Relaxed structures from a DFT study of an N dangling bond (backed by two Si) near the interface of Si3N4 on the polar faces of GaN

They can include metastable forms and reference structures, such as a clean host or a free molecule. Learned potentials proposed many of the starting structures, and made any amorphous part.

A periodic cell (Ga75H20N146Si50, charge -1), relaxed in r2SCAN:
291
Lattice="11.4786 0 0 -0.4415 11.4701 0 -0.2932 -0.2245 23.9293" pbc="T T T"
H 7.248 10.305 0.024
N 10.158 1.237 0.454
N 0.027 6.634 0.546
N 9.178 4.407 0.695
N 6.992 1.972 0.808
N 3.837 2.721 0.841
N 0.76 3.574 0.839
N 6.128 4.987 0.764
N 2.164 8.863 0.828
N 10.537 9.642 0.777
N 4.298 11.097 0.781
N 1.685 0.442 0.862
N 3.055 5.782 0.874
N 8.3 7.361 0.929
N 5.262 8.085 0.893
N 7.415 10.409 1.014
Ga 8.743 2.5 1.243
Ga 10.132 7.845 1.336
Ga 9.232 10.98 1.308
Ga 6.522 0.276 1.438
Ga 0.397 1.688 1.355
Ga 5.688 3.179 1.402
Ga 10.947 4.882 1.414
Ga 4.752 6.267 1.408
Ga 1.777 7.035 1.356
Ga 0.838 10.188 1.379
Ga 3.375 0.908 1.452
Ga 2.578 4.088 1.46
Ga 7.843 5.566 1.456
Ga 3.913 9.346 1.485
Ga 6.997 8.621 1.555
N 0.353 1.747 3.34
N 8.794 2.508 3.272
N 10.965 4.837 3.34
N 1.69 7.095 3.35
N 10.104 7.852 3.307
N 9.219 10.941 3.296
N 6.53 0.2 3.399
N 3.474 0.953 3.408
N 5.652 3.266 3.369
N 2.568 4.006 3.408
N 7.872 5.554 3.381
N 4.814 6.322 3.384
N 3.907 9.368 3.409
N 0.812 10.126 3.36
N 6.999 8.617 3.463
Ga 1.679 0.455 3.979
Ga 10.089 1.24 3.988
Ga 7.011 2 3.952
Ga 3.899 2.739 4.025
Ga 0.8 3.514 3.995
Ga 9.209 4.271 3.977
Ga 6.1 5.034 4.017
Ga 3.022 5.811 3.975
Ga -0.055 6.607 4.011
Ga 8.35 7.34 4.011
Ga 2.119 8.866 4.016
Ga 10.528 9.65 3.97
Ga 7.455 10.432 4.001
Ga 5.226 8.088 4.053
Ga 4.343 11.161 4.052
N 7.005 1.989 5.928
N 9.213 4.277 5.932
N 3.02 5.808 5.945
N 10.527 9.649 5.934
N 1.686 0.459 5.958
N 10.091 1.225 5.956
N 3.9 2.746 5.978
N 0.808 3.513 5.953
N 6.113 5.035 5.961
N -0.068 6.586 5.961
N 8.342 7.347 5.955
N 5.225 8.098 5.99
N 2.128 8.878 5.968
N 7.453 10.417 5.956
N 4.341 11.161 5.998
Ga 6.558 0.211 6.597
Ga 3.444 0.967 6.619
Ga 0.378 1.733 6.621
Ga 8.761 2.494 6.583
Ga 5.672 3.245 6.59
Ga 2.575 4.026 6.598
Ga 10.978 4.791 6.588
Ga 7.883 5.555 6.561
Ga 4.782 6.302 6.597
Ga 1.711 7.088 6.591
Ga 10.102 7.881 6.599
Ga 7.003 8.628 6.574
Ga 3.892 9.373 6.61
Ga 0.807 10.153 6.617
Ga 9.214 10.913 6.608
N 8.758 2.497 8.536
N 5.666 3.237 8.542
N 10.992 4.791 8.541
N 7.879 5.566 8.498
N 4.787 6.289 8.544
N 1.717 7.09 8.534
N 10.109 7.906 8.549
N 6.996 8.629 8.518
N 3.89 9.358 8.55
N 6.547 0.195 8.559
N 3.444 0.967 8.575
N 0.388 1.729 8.594
N 2.576 4.02 8.557
N 0.815 10.148 8.589
N 9.214 10.909 8.569
Ga 9.205 4.301 9.128
Ga -0.054 6.601 9.139
Ga 8.334 7.354 9.12
Ga 5.233 8.083 9.139
Ga 10.085 1.228 9.196
Ga 6.993 1.98 9.188
Ga 3.896 2.751 9.218
Ga 0.833 3.514 9.243
Ga 6.128 5.017 9.157
Ga 3.012 5.801 9.2
Ga 2.132 8.86 9.225
Ga 7.443 10.399 9.19
Ga 4.317 11.142 9.178
Ga 1.705 0.441 9.283
Ga 10.546 9.68 9.288
N 9.2 4.339 11.05
N 8.345 7.374 11.032
N 10.063 1.24 11.135
N 6.142 4.982 11.107
N 3.005 5.801 11.144
N -0.058 6.633 11.056
N 5.245 8.046 11.073
N 4.278 11.093 11.112
N 6.994 1.962 11.154
N 3.895 2.755 11.171
N 0.828 3.525 11.238
N 2.145 8.832 11.18
N 7.43 10.394 11.157
N 1.713 0.423 11.258
N 10.554 9.74 11.319
Ga 6.476 0.157 11.719
Ga 8.776 2.563 11.7
Ga 10.962 4.866 11.658
Ga 7.872 5.62 11.719
Ga 4.797 6.25 11.706
Ga 10.092 7.894 11.735
Ga 6.999 8.584 11.701
Ga 5.666 3.215 11.779
Ga 1.675 7.05 11.822
Ga 3.933 9.282 11.755
Ga 3.482 0.96 11.869
Ga 0.352 1.708 11.854
Ga 2.604 4.051 11.93
Ga 9.128 10.999 11.878
Ga 0.93 10.102 12.024
H 3.706 1.097 13.439
H 0.217 1.511 13.389
N 8.956 2.945 13.55
N 6.115 0.007 13.55
N 10.798 5.195 13.586
N 8.084 5.765 13.631
N 5.015 6.097 13.598
N 9.996 7.811 13.628
N 6.985 8.271 13.583
N 1.402 7.122 13.739
N 4.061 8.679 13.738
N 2.953 4.274 13.8
N 9.043 -0.016 13.932
N 5.585 3.128 13.867
H -0.012 4.529 14.009
N 1.564 9.808 13.965
H 6.557 3.385 14.083
Si 9.157 4.566 14.087
H 4.264 9.612 14.13
Si 8.4 7.41 14.152
Si 5.498 7.606 14.193
Si -0.217 6.833 14.274
Si 4.558 4.645 14.36
H 0.461 2.645 14.466
Si 2.386 8.329 14.489
H 9.339 10.957 14.49
Si 5.627 1.331 14.597
Si 6.975 11.167 14.619
Si 8.857 1.708 14.715
N 0.557 3.4 15.149
N 7.28 1.368 15.284
Si 2.178 3.906 15.275
Si 0.892 10.582 15.271
N 1.524 0.791 15.513
N 10.672 10.629 15.691
N 3.37 2.735 15.845
N 9.213 4.317 15.752
N 4.67 0.464 15.902
N 10.114 1.828 15.909
N 5.698 7.641 15.897
N 8.462 7.839 15.851
N 6.603 10.165 15.921
N -0.391 6.782 16.016
N 4.711 4.826 16.086
Si 10.626 3.452 16.184
N 2.814 8.028 16.165
Si -0.101 0.782 16.308
Si 3.022 1.173 16.281
H 9.051 5.103 16.369
N 1.954 5.256 16.402
Si 7.041 8.577 16.446
Si 9.797 7.583 16.907
Si 4.383 7.921 16.898
N 1.29 10 16.903
Si 5.285 10.86 16.92
Si 4.538 3.335 16.986
H 6.44 2.072 17.084
Si 3.451 5.391 17.207
Si 0.5 5.757 17.166
Si -0.363 10.172 17.329
N 4.261 9.575 17.505
N 11.084 4.203 17.62
Si 2.525 9.158 17.619
N 5.7 2.362 17.727
H 6.818 6.01 17.831
N 2.598 1.351 17.927
N 10.256 8.906 17.931
N -0.133 0.302 18.012
N 9.397 6.416 18.086
N 4.086 6.688 18.098
N 6.852 0.113 18.171
N 3.496 3.996 18.198
N 7.074 8.755 18.153
H 2.06 0.608 18.348
N 0.597 6.763 18.594
H 8.787 2.105 18.652
Si 7.93 5.97 18.795
Si 2.675 2.724 18.948
Si 7.379 10.353 18.884
N 9.681 2.18 19.132
Si 10.078 3.864 19.068
Si 5.91 1.264 19.159
N 8.365 4.407 19.345
N 2.21 8.834 19.332
Si 10.558 6.519 19.383
Si 10.394 0.638 19.463
N 8.967 10.663 19.501
Si 6.498 8.115 19.722
Si 10.153 9.305 19.683
Si 4.272 6.275 19.829
Si 1.604 7.3 19.944
N 4.981 -0.074 19.953
N 1.313 3.03 19.982
N 3.836 2.287 20.112
N 10.935 4.978 20.078
N 5.427 4.892 20.174
N 7.482 6.836 20.243
N 2.559 5.87 20.267
N 9.87 7.76 20.329
N 4.895 7.911 20.285
N 6.634 9.743 20.317
N 6.41 2.462 20.379
Si 7.122 4.026 20.441
N 2.151 0.339 20.495
N 0.009 9.838 20.469
Si 1.133 4.661 20.612
Si 1.646 10.077 20.558
Si 3.774 0.726 20.798
Si 4.903 3.358 20.759
Si 4.758 9.723 20.805
Si 1.123 1.576 21.066
N 10.988 0.954 21.151
Si 8.676 7.359 21.47
H 0.172 8.255 21.498
N 0.697 7.375 21.571
N 3.121 9.891 21.672
Si 7.249 10.076 21.917
N 8.369 0.263 22.163
N 7.362 4.296 22.183
N 0.776 4.834 22.327
N 8.157 8.708 22.344
N 4.514 3.636 22.418
N 9.54 6.018 22.373
N 5.52 10.138 22.409
H 7.571 0.808 22.51
N 4.081 0.943 22.478
Si 9.819 1.242 22.48
N 1.673 2.299 22.549
N 10.117 3.033 22.539
H 5.493 6.124 22.567
Si -0.168 6.243 22.637
Si 8.97 4.391 22.842
Si 5.785 4.724 22.937
Si 4.036 10.821 22.949
Si 3.422 2.404 23.044
Si 0.378 3.354 23.039
H 1.924 8.64 23.734
H 10.19 9.412 23.683
H 7.95 7.305 23.846
H 5.012 7.92 23.803

A periodic cell (Ga75H20N146Si50, net moment 1 μB), relaxed in r2SCAN:
291
Lattice="11.4786 0 0 -0.4415 11.4701 0 -0.2932 -0.2245 23.9293" pbc="T T T"
H 7.259 10.294 0.024
N 10.168 1.222 0.444
N 0.038 6.627 0.547
N 9.193 4.398 0.677
N 1.693 0.432 0.846
N 6.998 1.962 0.794
N 3.844 2.713 0.838
N 0.767 3.563 0.835
N 6.138 4.977 0.762
N 2.172 8.855 0.831
N 10.546 9.633 0.781
N 4.306 11.091 0.783
N 3.062 5.775 0.862
N 8.309 7.352 0.926
N 5.269 8.077 0.893
N 7.423 10.4 1.013
Ga 8.745 2.492 1.247
Ga 10.139 7.84 1.346
Ga 9.239 10.967 1.318
Ga 6.534 0.27 1.445
Ga 0.408 1.675 1.36
Ga 5.697 3.168 1.407
Ga 10.956 4.871 1.419
Ga 4.757 6.26 1.412
Ga 1.79 7.029 1.367
Ga 0.847 10.182 1.386
Ga 3.378 0.902 1.458
Ga 2.588 4.084 1.464
Ga 7.854 5.555 1.455
Ga 3.922 9.337 1.492
Ga 7.003 8.611 1.559
N 0.359 1.74 3.337
N 8.8 2.502 3.266
N 10.971 4.831 3.338
N 10.11 7.846 3.309
N 9.225 10.935 3.298
N 6.537 0.195 3.399
N 3.478 0.948 3.407
N 5.658 3.259 3.367
N 2.574 4.001 3.406
N 7.88 5.547 3.376
N 4.819 6.315 3.382
N 1.697 7.088 3.351
N 3.913 9.363 3.411
N 0.819 10.122 3.361
N 7.006 8.61 3.463
Ga 1.685 0.449 3.988
Ga 10.095 1.235 3.991
Ga 7.016 1.994 3.958
Ga 3.905 2.734 4.028
Ga 0.807 3.508 3.998
Ga 9.215 4.265 3.981
Ga 6.106 5.028 4.018
Ga 3.028 5.805 3.983
Ga -0.048 6.601 4.015
Ga 8.356 7.333 4.015
Ga 2.125 8.861 4.021
Ga 10.535 9.645 3.976
Ga 7.46 10.426 4.006
Ga 5.232 8.082 4.057
Ga 4.348 11.156 4.056
N 7.01 1.987 5.929
N 9.217 4.274 5.932
N 3.024 5.805 5.947
N 10.531 9.647 5.936
N 1.689 0.457 5.96
N 10.095 1.223 5.955
N 3.904 2.743 5.978
N 0.811 3.51 5.953
N 6.117 5.032 5.959
N -0.064 6.582 5.961
N 8.346 7.343 5.956
N 5.229 8.095 5.99
N 2.132 8.875 5.969
N 7.456 10.414 5.958
N 4.345 11.159 5.999
Ga 6.562 0.208 6.598
Ga 3.448 0.965 6.621
Ga 0.382 1.731 6.624
Ga 8.765 2.492 6.586
Ga 5.676 3.243 6.591
Ga 2.578 4.023 6.6
Ga 10.982 4.788 6.591
Ga 7.886 5.552 6.563
Ga 4.786 6.299 6.599
Ga 1.714 7.085 6.593
Ga 10.105 7.877 6.601
Ga 7.006 8.624 6.576
Ga 3.896 9.37 6.612
Ga 0.811 10.151 6.621
Ga 9.218 10.911 6.61
N 8.76 2.497 8.538
N 5.668 3.237 8.543
N 10.993 4.791 8.542
N 7.881 5.565 8.5
N 4.789 6.289 8.546
N 1.718 7.089 8.535
N 6.997 8.627 8.519
N 6.549 0.195 8.56
N 3.446 0.968 8.576
N 0.39 1.728 8.597
N 2.578 4.019 8.558
N 10.11 7.905 8.55
N 3.892 9.357 8.551
N 0.817 10.149 8.592
N 9.216 10.91 8.57
Ga 9.206 4.301 9.129
Ga -0.053 6.601 9.139
Ga 8.335 7.354 9.121
Ga 5.235 8.083 9.14
Ga 10.087 1.228 9.197
Ga 6.994 1.98 9.189
Ga 3.898 2.751 9.216
Ga 0.834 3.515 9.242
Ga 6.129 5.018 9.156
Ga 3.014 5.801 9.199
Ga 2.134 8.86 9.223
Ga 7.445 10.398 9.188
Ga 4.319 11.142 9.175
Ga 1.708 0.443 9.285
Ga 10.547 9.68 9.284
N 8.344 7.377 11.036
N 10.063 1.244 11.137
N 9.198 4.341 11.053
N 6.141 4.986 11.107
N 3.004 5.803 11.144
N -0.06 6.636 11.059
N 5.245 8.048 11.076
N 4.277 11.095 11.111
N 6.993 1.962 11.157
N 3.896 2.759 11.171
N 0.827 3.528 11.24
N 2.144 8.834 11.18
N 7.43 10.395 11.156
N 1.718 0.429 11.268
N 10.554 9.744 11.318
Ga 6.476 0.156 11.714
Ga 8.774 2.565 11.7
Ga 10.96 4.869 11.655
Ga 7.87 5.623 11.716
Ga 4.796 6.252 11.704
Ga 10.09 7.899 11.733
Ga 6.997 8.587 11.703
Ga 5.668 3.219 11.775
Ga 1.674 7.051 11.818
Ga 3.931 9.283 11.75
Ga 3.49 0.966 11.864
Ga 0.351 1.713 11.855
Ga 2.602 4.053 11.924
Ga 9.127 11.001 11.869
Ga 0.928 10.105 12.012
H 3.768 1.122 13.445
H 0.208 1.521 13.392
N 6.101 -0.009 13.545
N 8.945 2.949 13.553
N 10.791 5.202 13.588
N 8.078 5.773 13.632
N 5.009 6.1 13.6
N 9.992 7.821 13.63
N 6.979 8.279 13.592
N 1.398 7.125 13.74
N 4.055 8.679 13.743
N 2.947 4.274 13.798
N 9.024 -0.009 13.934
N 5.576 3.133 13.865
H -0.017 4.537 14.006
N 1.563 9.812 13.962
H 6.547 3.382 14.088
Si 9.148 4.572 14.083
Si 8.395 7.417 14.149
H 4.26 9.616 14.125
Si 5.491 7.608 14.194
Si -0.223 6.839 14.267
Si 4.552 4.647 14.356
H 0.442 2.657 14.454
Si 2.379 8.333 14.482
H 9.322 10.963 14.484
Si 5.593 1.324 14.571
Si 6.957 11.169 14.617
Si 8.833 1.711 14.713
N 0.546 3.397 15.154
N 7.251 1.369 15.276
Si 2.169 3.904 15.266
Si 0.887 10.591 15.256
N 1.516 0.799 15.507
N 10.663 10.642 15.679
N 3.36 2.736 15.847
N 9.201 4.328 15.751
N 4.649 0.453 15.899
N 10.093 1.835 15.913
N 5.687 7.643 15.906
N 8.459 7.849 15.857
N 6.582 10.167 15.924
N -0.393 6.795 16.018
N 4.704 4.829 16.088
Si 10.611 3.459 16.178
N 2.799 8.036 16.171
Si -0.107 0.801 16.285
Si 3.015 1.173 16.277
H 9.041 5.12 16.359
N 1.949 5.255 16.395
Si 7.031 8.582 16.441
Si 9.797 7.591 16.901
Si 4.369 7.922 16.902
N 1.277 10.015 16.901
Si 5.262 10.86 16.913
Si 4.53 3.337 16.98
H 6.417 2.059 17.063
Si 3.442 5.39 17.203
Si 0.499 5.758 17.153
Si -0.375 10.193 17.302
N 4.241 9.573 17.53
N 11.075 4.214 17.615
Si 2.505 9.161 17.606
N 5.688 2.358 17.717
H 6.816 6.043 17.848
N 2.59 1.345 17.926
N 10.268 8.926 17.939
N -0.143 0.312 18.007
N 9.403 6.441 18.1
N 4.06 6.693 18.103
N 6.839 0.116 18.165
N 3.488 3.997 18.199
N 7.077 8.764 18.153
H 2.044 0.603 18.337
N 0.612 6.763 18.586
H 8.741 2.142 18.711
Si 7.935 5.985 18.801
Si 2.665 2.722 18.937
Si 7.356 10.361 18.874
Si 5.904 1.269 19.147
N 9.663 2.207 19.134
Si 10.073 3.888 19.056
N 8.362 4.42 19.339
Si 10.372 0.677 19.43
Si 10.578 6.53 19.373
N 2.126 8.845 19.354
N 8.954 10.691 19.492
Si 6.508 8.122 19.722
Si 10.091 9.342 19.651
Si 4.279 6.269 19.826
Si 1.611 7.268 19.949
N 4.977 -0.076 19.954
N 1.294 3.015 19.972
N 3.816 2.292 20.116
N 10.938 4.99 20.074
N 5.433 4.896 20.166
N 7.524 6.868 20.25
N 2.565 5.855 20.278
N 9.92 7.803 20.328
N 4.902 7.911 20.278
N 6.638 9.751 20.319
N 6.402 2.465 20.365
Si 7.12 4.026 20.435
N 2.146 0.313 20.495
Si 1.127 4.645 20.615
N -0.032 9.88 20.577
Si 1.703 10.068 20.601
Si 3.778 0.732 20.795
Si 4.898 3.362 20.753
Si 4.777 9.729 20.807
N 10.999 0.888 21.129
Si 1.127 1.57 21.06
Si 8.706 7.377 21.483
N 0.711 7.373 21.575
H 0.155 8.228 21.553
N 3.132 9.872 21.686
Si 7.256 10.088 21.92
N 8.365 0.272 22.154
N 7.37 4.292 22.172
N 0.777 4.822 22.325
N 8.195 8.739 22.332
N 4.52 3.631 22.412
N 9.556 6.021 22.361
N 5.527 10.139 22.407
H 7.572 0.817 22.514
N 4.078 0.933 22.471
Si 9.817 1.223 22.499
N 1.677 2.287 22.538
N 10.132 3.009 22.51
H 5.504 6.114 22.562
Si -0.155 6.231 22.659
Si 8.978 4.383 22.83
Si 5.792 4.716 22.942
Si 3.431 2.399 23.046
Si 0.386 3.34 23.042
Si 4.049 10.822 22.963
H 1.936 8.631 23.738
H 10.193 9.405 23.688
H 7.958 7.285 23.845
H 5.015 7.909 23.802

A periodic cell (Ga75H20N146Si50, charge +1), relaxed in r2SCAN:
291
Lattice="11.4786 0 0 -0.4415 11.4701 0 -0.2932 -0.2245 23.9293" pbc="T T T"
H 7.263 10.288 0.024
N 10.168 1.22 0.448
N 0.038 6.627 0.548
N 9.195 4.394 0.674
N 6.998 1.96 0.786
N 3.847 2.713 0.837
N 0.767 3.562 0.837
N 6.139 4.976 0.761
N 2.173 8.856 0.83
N 10.547 9.633 0.781
N 4.304 11.09 0.782
N 1.693 0.435 0.859
N 3.061 5.774 0.873
N 8.309 7.35 0.928
N 5.269 8.076 0.891
N 7.423 10.398 1.013
Ga 8.74 2.49 1.257
Ga 9.238 10.962 1.327
Ga 6.536 0.269 1.448
Ga 0.402 1.68 1.37
Ga 5.702 3.167 1.412
Ga 10.956 4.87 1.425
Ga 4.763 6.261 1.416
Ga 1.787 7.033 1.374
Ga 10.137 7.841 1.353
Ga 0.846 10.177 1.39
Ga 3.386 0.903 1.464
Ga 2.589 4.078 1.471
Ga 7.855 5.554 1.459
Ga 3.923 9.336 1.495
Ga 7.002 8.609 1.564
N 0.36 1.74 3.339
N 8.8 2.501 3.267
N 10.971 4.83 3.339
N 10.111 7.846 3.31
N 9.225 10.935 3.3
N 6.537 0.195 3.398
N 3.478 0.947 3.407
N 5.659 3.257 3.367
N 2.574 4.001 3.407
N 7.881 5.545 3.376
N 4.818 6.313 3.381
N 1.698 7.088 3.351
N 3.914 9.362 3.411
N 0.82 10.123 3.359
N 7.006 8.609 3.465
Ga 1.686 0.449 3.995
Ga 10.094 1.234 3.995
Ga 7.016 1.993 3.964
Ga 3.907 2.734 4.032
Ga 0.807 3.508 4.003
Ga 9.214 4.264 3.985
Ga 6.107 5.027 4.021
Ga 3.029 5.805 3.989
Ga -0.049 6.601 4.019
Ga 8.356 7.332 4.018
Ga 2.127 8.862 4.024
Ga 10.535 9.645 3.98
Ga 7.459 10.425 4.009
Ga 5.232 8.081 4.06
Ga 4.349 11.155 4.059
N 7.01 1.986 5.931
N 9.218 4.273 5.933
N 3.024 5.804 5.949
N 10.532 9.646 5.936
N 1.69 0.457 5.962
N 10.096 1.223 5.956
N 3.905 2.743 5.979
N 0.812 3.509 5.955
N 6.117 5.032 5.96
N -0.063 6.581 5.962
N 8.346 7.342 5.956
N 5.228 8.094 5.991
N 2.132 8.875 5.97
N 7.457 10.413 5.959
N 4.345 11.159 5.999
Ga 6.563 0.207 6.6
Ga 3.448 0.965 6.623
Ga 0.382 1.731 6.627
Ga 8.766 2.491 6.588
Ga 5.676 3.243 6.594
Ga 2.579 4.023 6.603
Ga 10.982 4.788 6.593
Ga 7.887 5.552 6.564
Ga 4.787 6.299 6.601
Ga 1.714 7.085 6.595
Ga 10.105 7.877 6.602
Ga 7.006 8.623 6.576
Ga 3.897 9.37 6.612
Ga 0.811 10.151 6.623
Ga 9.218 10.91 6.61
N 8.761 2.497 8.54
N 5.668 3.237 8.545
N 10.993 4.791 8.544
N 7.881 5.565 8.501
N 4.789 6.288 8.548
N 1.718 7.088 8.537
N 6.998 8.627 8.519
N 6.549 0.194 8.561
N 3.446 0.968 8.578
N 0.391 1.728 8.599
N 2.578 4.019 8.561
N 10.11 7.905 8.551
N 3.893 9.357 8.551
N 0.819 10.15 8.594
N 9.217 10.91 8.57
Ga 9.206 4.301 9.128
Ga -0.054 6.601 9.139
Ga 8.335 7.355 9.12
Ga 5.236 8.083 9.138
Ga 10.088 1.228 9.196
Ga 6.995 1.979 9.187
Ga 3.898 2.751 9.215
Ga 0.833 3.515 9.242
Ga 6.13 5.018 9.155
Ga 3.014 5.801 9.198
Ga 2.135 8.86 9.221
Ga 7.446 10.396 9.184
Ga 4.319 11.142 9.173
Ga 1.708 0.444 9.285
Ga 10.547 9.68 9.281
N 8.344 7.378 11.036
N 10.065 1.244 11.138
N 9.197 4.341 11.053
N 6.141 4.987 11.108
N 3.005 5.802 11.148
N -0.061 6.636 11.06
N 5.245 8.047 11.077
N 4.277 11.094 11.11
N 6.994 1.96 11.158
N 3.896 2.759 11.175
N 0.827 3.529 11.243
N 2.145 8.833 11.18
N 7.432 10.393 11.153
N 1.721 0.432 11.274
N 10.555 9.744 11.317
Ga 6.479 0.153 11.707
Ga 8.774 2.565 11.698
Ga 10.958 4.87 11.652
Ga 7.871 5.624 11.711
Ga 4.798 6.252 11.7
Ga 10.09 7.9 11.729
Ga 6.998 8.588 11.7
Ga 3.931 9.283 11.744
Ga 5.671 3.22 11.768
Ga 1.673 7.051 11.812
Ga 3.495 0.965 11.859
Ga 0.35 1.714 11.856
Ga 2.603 4.051 11.914
Ga 9.128 11 11.863
Ga 0.926 10.105 12.003
H 3.804 1.133 13.448
H 0.206 1.531 13.396
N 6.101 -0.023 13.538
N 8.94 2.95 13.553
N 10.786 5.202 13.588
N 8.074 5.775 13.632
N 5.006 6.099 13.602
N 9.991 7.821 13.63
N 6.977 8.282 13.594
N 1.401 7.117 13.742
N 4.053 8.676 13.743
N 2.953 4.269 13.807
N 9.023 -0.01 13.932
N 5.577 3.133 13.868
H -0.022 4.537 14.002
N 1.56 9.806 13.96
H 6.551 3.375 14.088
Si 9.143 4.572 14.081
Si 8.394 7.418 14.147
H 4.259 9.616 14.118
Si 5.49 7.611 14.191
Si -0.226 6.837 14.264
Si 4.568 4.644 14.358
Si 5.588 1.315 14.549
H 0.439 2.665 14.451
Si 2.381 8.332 14.475
H 9.322 10.962 14.479
Si 6.957 11.165 14.609
Si 8.827 1.708 14.708
N 0.542 3.4 15.157
N 7.244 1.364 15.268
Si 2.159 3.914 15.274
Si 0.883 10.588 15.251
N 1.515 0.796 15.501
N 10.661 10.641 15.676
N 9.197 4.333 15.751
N 4.644 0.457 15.89
N 10.087 1.836 15.912
N 3.344 2.747 15.858
N 5.686 7.641 15.906
N 8.458 7.848 15.858
N 6.579 10.167 15.922
N -0.392 6.798 16.019
N 4.711 4.829 16.091
Si 10.602 3.459 16.177
N 2.8 8.034 16.17
Si -0.112 0.802 16.276
Si 3.014 1.17 16.267
H 9.038 5.128 16.354
N 1.95 5.262 16.401
Si 7.03 8.582 16.437
Si 9.796 7.595 16.899
Si 4.37 7.921 16.9
N 1.275 10.017 16.897
Si 5.263 10.867 16.904
Si 4.538 3.339 16.98
H 6.417 2.054 17.057
Si 0.494 5.76 17.149
Si 3.447 5.392 17.203
Si -0.375 10.195 17.299
N 4.233 9.578 17.52
N 11.074 4.216 17.614
Si 2.503 9.164 17.597
N 5.687 2.351 17.712
N 2.59 1.343 17.92
H 6.814 6.044 17.852
N 10.268 8.928 17.941
N -0.14 0.316 18.001
N 9.406 6.447 18.106
N 4.06 6.695 18.105
N 6.833 0.116 18.16
N 3.491 3.995 18.198
N 7.075 8.765 18.15
H 2.014 0.613 18.312
N 0.613 6.763 18.589
H 8.731 2.144 18.752
Si 7.939 5.981 18.797
Si 2.668 2.717 18.935
Si 7.355 10.365 18.87
Si 5.9 1.266 19.145
N 9.669 2.208 19.138
Si 10.077 3.885 19.052
N 8.368 4.42 19.342
N 2.127 8.847 19.348
Si 10.375 0.673 19.422
Si 10.582 6.527 19.375
N 8.95 10.697 19.486
Si 6.511 8.132 19.716
Si 10.101 9.359 19.65
Si 4.284 6.27 19.825
Si 1.612 7.268 19.946
N 4.979 -0.08 19.953
N 1.302 3.016 19.976
N 3.827 2.287 20.105
N 10.946 4.989 20.073
N 5.44 4.899 20.157
N 7.542 6.883 20.248
N 2.567 5.857 20.279
N 9.91 7.807 20.326
N 4.907 7.909 20.278
N 6.641 9.755 20.318
N 6.405 2.463 20.358
Si 7.127 4.019 20.435
N 2.149 0.32 20.488
Si 1.136 4.646 20.62
N -0.042 9.897 20.563
Si 1.678 10.072 20.597
Si 4.901 3.363 20.748
Si 3.781 0.729 20.794
Si 4.774 9.731 20.807
N 10.997 0.893 21.133
Si 1.135 1.573 21.061
Si 8.705 7.376 21.504
H 0.147 8.234 21.537
N 0.683 7.367 21.558
N 3.123 9.872 21.68
Si 7.252 10.091 21.922
N 8.362 0.27 22.161
N 7.371 4.292 22.168
N 0.777 4.82 22.327
N 8.194 8.741 22.337
N 4.52 3.632 22.405
N 9.556 6.018 22.361
N 5.521 10.136 22.405
H 7.573 0.81 22.541
N 4.081 0.933 22.469
Si 9.811 1.216 22.519
N 1.681 2.284 22.541
N 10.136 3.001 22.51
H 5.506 6.111 22.557
Si -0.158 6.227 22.67
Si 8.974 4.381 22.832
Si 5.793 4.715 22.944
Si 3.438 2.398 23.048
Si 0.392 3.337 23.048
Si 4.045 10.82 22.965
H 1.939 8.633 23.737
H 10.194 9.406 23.688
H 7.954 7.283 23.849
H 5.016 7.909 23.801
